Relaxed surfaces of CoBO3 (R-3c)

Miller indices refer to the conventional cell with roughly a = 4.5 Å, c = 13.7 Å. A slab's termination, or an adsorbate's site, needn't be the most stable one. Unless it was free, the lattice is the bulk crystal's, which may come from another functional.

A (10-14) slab with H2O added as an adsorbate (12 B, 12 Co, 2 H and 37 O atoms), relaxed in r2SCAN with the first 20 atoms held:
63
Lattice="4.4484 6.8625 0 -4.4484 6.8625 0 0 0 20.7062" pbc="T T F"
O 0.731 1.345 5.787
O -0.741 4.776 5.787
O 0.731 8.208 5.787
O -0.741 11.639 5.787
O -1.364 2.283 6.436
O -3.094 5.714 6.438
O 1.354 5.714 6.438
O -1.364 9.146 6.436
B 0.037 2.249 6.5
B -0.047 5.681 6.501
B 0.037 9.112 6.5
B -0.047 12.543 6.501
Co -2.182 4.006 6.628
Co 2.266 4.006 6.628
Co -2.276 7.437 6.628
Co 2.172 7.437 6.629
O 0.687 3.149 7.345
O -0.697 6.58 7.345
O 3.752 6.58 7.345
O 0.687 10.011 7.345
O -1.543 4.254 8.333
O -2.917 7.681 8.334
O 1.531 7.682 8.334
O -1.544 11.119 8.337
O -0.855 1.717 9.1
Co -0.005 3.436 9.094
B -2.247 5.15 9.1
O 0.847 5.153 9.101
B 2.215 5.164 9.116
Co -0.005 6.864 9.102
Co 4.436 6.858 9.104
B -2.216 8.579 9.096
O -0.855 8.581 9.101
B 2.235 8.576 9.104
Co -0.009 10.299 9.097
O 0.841 12.011 9.101
O 1.527 2.61 9.866
O -1.542 6.043 9.872
O 2.903 6.051 9.893
O 1.528 9.475 9.867
O -0.709 3.715 10.849
O -3.764 7.147 10.868
O 0.673 7.163 10.866
O -0.697 10.578 10.855
Co -2.193 6.296 11.575
Co -2.28 9.73 11.567
Co 2.172 9.74 11.566
B 0.036 1.191 11.709
B -0.051 4.594 11.695
O 1.34 4.566 11.743
Co 2.24 6.302 11.665
B 0.018 8.082 11.668
B -0.052 11.485 11.698
O -1.374 8.027 11.764
O 3.088 8.039 11.776
O 1.356 11.453 11.754
O 0.735 2.097 12.419
O -0.744 5.488 12.443
O 0.716 8.97 12.42
O -0.719 12.369 12.443
H 0.615 6.188 13.368
O 1.525 6.573 13.435
H 1.39 7.54 13.493

A (10-14) slab with NH3 added as an adsorbate (12 B, 12 Co, 3 H, 1 N and 36 O atoms), relaxed in r2SCAN with the first 20 atoms held:
64
Lattice="4.4484 6.8625 0 -4.4484 6.8625 0 0 0 20.7062" pbc="T T F"
O 0.731 1.345 5.787
O -0.741 4.776 5.787
O 0.731 8.208 5.787
O -0.741 11.639 5.787
O -1.364 2.283 6.436
O -3.094 5.714 6.438
O 1.354 5.714 6.438
O -1.364 9.146 6.436
B 0.037 2.249 6.5
B -0.047 5.681 6.501
B 0.037 9.112 6.5
B -0.047 12.543 6.501
Co -2.182 4.006 6.628
Co 2.266 4.006 6.628
Co -2.276 7.437 6.628
Co 2.172 7.437 6.629
O 0.687 3.149 7.345
O -0.697 6.58 7.345
O 3.752 6.58 7.345
O 0.687 10.011 7.345
O -1.543 4.254 8.333
O -2.917 7.682 8.333
O 1.528 7.683 8.333
O -1.546 11.117 8.336
O -0.857 1.717 9.099
Co -0.004 3.436 9.095
B -2.249 5.15 9.098
O 0.848 5.151 9.106
B 2.217 5.168 9.114
Co -0.003 6.862 9.107
Co 4.433 6.859 9.101
B -2.215 8.579 9.096
O -0.855 8.58 9.106
B 2.233 8.575 9.102
Co -0.011 10.3 9.095
O 0.84 12.012 9.097
O 1.525 2.607 9.868
O -1.544 6.043 9.871
O 2.9 6.059 9.884
O 1.525 9.473 9.865
O -0.705 3.713 10.848
O -0.708 10.59 10.85
O -3.772 7.146 10.87
O 0.675 7.156 10.886
Co -2.198 6.295 11.57
Co -2.281 9.729 11.568
Co 2.168 9.743 11.561
B 0.035 1.196 11.706
B -0.06 4.598 11.7
Co 2.238 6.307 11.688
B 0.02 8.08 11.684
B -0.054 11.479 11.697
O 1.351 11.454 11.743
O 1.333 4.565 11.767
O -1.376 8.023 11.772
O 3.089 8.046 11.782
O 0.739 2.092 12.428
O -0.771 5.48 12.44
O 0.705 8.991 12.413
O -0.718 12.349 12.471
N 1.627 6.55 13.487
H 0.673 6.186 13.554
H 1.64 7.538 13.721
H 2.27 6.021 14.065

A (10-14) slab (12 B, 12 Co and 36 O atoms), relaxed in r2SCAN with the first 20 atoms held:
60
Lattice="4.4484 6.8625 0 -4.4484 6.8625 0 0 0 20.7062" pbc="T T F"
O 0.731 1.345 5.787
O -0.741 4.776 5.787
O 0.731 8.208 5.787
O -0.741 11.639 5.787
O -1.364 2.283 6.436
O -3.094 5.714 6.438
O 1.354 5.714 6.438
O -1.364 9.146 6.436
B 0.037 2.249 6.5
B -0.047 5.681 6.501
B 0.037 9.112 6.5
B -0.047 12.543 6.501
Co -2.182 4.006 6.628
Co 2.266 4.006 6.628
Co -2.276 7.437 6.628
Co 2.172 7.437 6.629
O 0.687 3.149 7.345
O -0.697 6.58 7.345
O 3.752 6.58 7.345
O 0.687 10.011 7.345
O -1.543 4.252 8.335
O -2.916 7.684 8.335
O 1.532 7.684 8.335
O -1.543 11.114 8.335
O -0.854 1.718 9.103
Co -0.005 3.434 9.103
B -2.246 5.149 9.102
O 0.843 5.15 9.103
B 2.203 5.149 9.103
Co -0.005 6.865 9.103
Co 4.443 6.865 9.103
B -2.213 8.58 9.102
O -0.853 8.581 9.102
B 2.234 8.58 9.102
Co -0.005 10.297 9.101
O 0.843 12.012 9.101
O 1.531 2.612 9.871
O -1.543 6.046 9.87
O 2.904 6.048 9.87
O 1.532 9.476 9.87
O -0.698 3.718 10.861
O -3.764 7.147 10.863
O 0.687 7.149 10.862
O -0.698 10.584 10.858
Co -2.184 6.291 11.576
Co 2.264 6.291 11.577
Co -2.277 9.723 11.577
Co 2.172 9.725 11.576
B 0.036 1.185 11.707
B -0.048 4.617 11.705
B 0.036 8.049 11.705
B -0.048 11.48 11.705
O 1.353 4.584 11.769
O -1.365 8.014 11.768
O 3.084 8.014 11.769
O 1.354 11.446 11.768
O 0.731 2.09 12.419
O -0.743 5.52 12.419
O 0.729 8.954 12.417
O -0.744 12.381 12.42
